Relaxed structures from a DFT study of the aqueous cleavage of the Si-H bond of Si(SiH3)(CH3)(OH)-H (a cluster model of silicon with carbon) by HF; 3 further explicit waters

They can include metastable forms and fragments. Learned potentials proposed many of the starting structures.

The reactants' complex (1 C, 1 F, 15 H, 4 O and 2 Si atoms, singlet), relaxed in B3LYP-D4 in a continuum of water:
23
pbc="F F F"
C -2.671 0.955 0.531
Si -0.88 1.384 0.799
O -0.149 1.395 -0.703
Si 0.195 -0.162 2.213
H -0.766 2.741 1.409
F 2.874 -1.458 -0.708
O 0.758 -2.518 -1.125
O -0.724 -0.697 -2.364
O 2.523 1.251 -0.786
H -3.217 0.979 1.489
H -3.144 1.676 -0.156
H -2.771 -0.055 0.102
H 0.848 1.391 -0.732
H 0.027 -1.554 1.711
H -0.38 -0.101 3.586
H 1.654 0.113 2.317
H 1.961 -1.914 -0.875
H 0.153 -1.862 -1.584
H 0.326 -2.728 -0.281
H -0.58 0.104 -1.802
H -1.678 -0.868 -2.324
H 2.929 1.64 0.004
H 2.711 0.289 -0.721

The products' complex (1 C, 1 F, 15 H, 4 O and 2 Si atoms, singlet), relaxed in B3LYP-D4 in a continuum of water:
23
pbc="F F F"
C 2.597 0.226 1.731
Si 1.072 0.832 0.887
O 1.132 0.369 -0.691
Si -0.964 0.187 1.874
H -1.807 3.062 -0.289
F 1.104 2.472 0.917
O -1.077 0.65 -2.123
O -1.843 -1.889 -1.475
O 0.81 -2.431 -0.934
H 2.613 -0.876 1.737
H 3.498 0.586 1.207
H 2.632 0.578 2.775
H 0.319 0.529 -1.259
H -1.057 0.695 3.269
H -1.05 -1.296 1.908
H -2.118 0.713 1.101
H -2.169 -2.422 -2.215
H -1.659 1.303 -1.704
H 1.317 -2.814 -1.666
H -0.919 -2.201 -1.316
H -1.481 -0.234 -1.926
H 1.081 -1.488 -0.9
H -2.03 3.448 -0.907

An intermediate (1 C, 1 F, 15 H, 4 O and 2 Si atoms, singlet), relaxed in B3LYP-D4 in a continuum of water:
23
pbc="F F F"
C 1.638 0.717 2.468
Si 0.568 0.325 0.973
O 0.537 1.973 0.219
Si 1.671 -0.734 -0.825
H -0.907 0.442 1.112
F 0.245 -1.482 1.549
O -1.365 1.809 -1.568
O -1.913 -2.071 0.184
O -2.148 -0.534 -1.815
H 1.055 1.294 3.207
H 2.496 1.342 2.171
H 2.019 -0.188 2.963
H -2.095 2.376 -1.272
H 2.704 -1.704 -0.354
H 2.377 0.214 -1.741
H 0.739 -1.516 -1.689
H -1.621 -0.921 -2.537
H 1.385 2.299 -0.119
H -0.619 1.936 -0.892
H -1.091 -1.917 0.727
H -1.859 -2.989 -0.125
H -1.799 0.473 -1.662
H -2.017 -1.145 -0.975
